Crystal record: NiTa2H12 (P-1)

NiTa2H12 was derived from NiTa2F12 (P-1; itself a constructed crystal) by replacing F by H.

Our DFT code relaxed the cell in r2SCAN+rVV10, with our DFT code's soft PAW datasets, plane waves to 500 eV, Gaussian smearing of 0.1 eV. A copy was also relaxed with rVV10 (our DFT code).

Computing times, on virtual CPUs of a shared AMD EPYC server
Method | k-points | One run
r2SCAN+rVV10 (our DFT code) | 8×8×4 | 65 s on 1 CPU
r2SCAN+rVV10 (VASP) | 8×8×4 | not given
rVV10 (our DFT code) | 8×8×4 | 42 s on 1 CPU
MS-PBEl (VASP) | 8×8×4 | not given
r2SCAN (our DFT code) | 8×8×4 | 46 s on 1 CPU
HSE06 (our DFT code) | 4×4×2 | 56 s on 1 CPU
PBEsol+DMFT (w2dynamics) | 10×10×6 | not given
One run is the wall time to compute the 15-atom cell from scratch, at fixed geometry with those k-points, plus any analysis of its bands, orbitals and charges, which differs between methods. DMFT's k-points and times are for primitive cells, which can have fewer atoms, and one run covers its bands and all the iterations of its loop.

An atom moved by 1.0 Å as the cell relaxed, so its bonds may not be those that it was built with. The properties listed below are for a state with no moment on Ni. The density of states is a broadened average over interpolated bands, and can be 20% or more from the value at the Fermi level itself.

The crystal is triclinic, P-1 (No. 2), with a = 3.730 Å, b = 3.947 Å, c = 7.012 Å, α = 104.6°, β = 92.7°, γ = 111.1°. Its sites are H 2i (0.388, 0.226, 0.418), 2i (0.248, 0.300, 0.897), 2i (0.364, 0.133, 0.158), 2i (0.812, 0.283, 0.085), 2i (0.303, 0.656, 0.297), 2i (0.859, 0.136, 0.409); Ni 1a (0, 0, 0); Ta 2i (0.235, 0.433, 0.663).

At 0 K, rVV10 finds no imaginary vibration at the zone centre. In r2SCAN+rVV10 it is unstable against its elements.

Formation energy (eV/atom): r2SCAN+rVV10 gives 0.128, rVV10 gives 0.150
Volume per atom (Å³): r2SCAN+rVV10 gives 6.14, rVV10 gives 6.53
Bulk modulus (GPa): rVV10 gives 88
Density of states within 0.4 eV of E_F (states/eV per atom): r2SCAN+rVV10 gives 0.16, rVV10 gives 0.19
Shear modulus (GPa): rVV10 gives 45
Debye temperature from elasticity (K): rVV10 gives 438
Highest phonon at Γ (cm⁻¹): rVV10 gives 1778

It has no band gap in r2SCAN+rVV10, and the states at the Fermi level are mainly Ta d and Ni d. Dynamical mean-field theory (PBEsol+DMFT in w2dynamics; U = 8.9 eV and J = 0.93 eV on Ni d) describes the paramagnet at 600 K. Such results depend on U and J. The paramagnet is a Fermi liquid. It has a mass enhancement of 1.0 and no large unscreened d moment.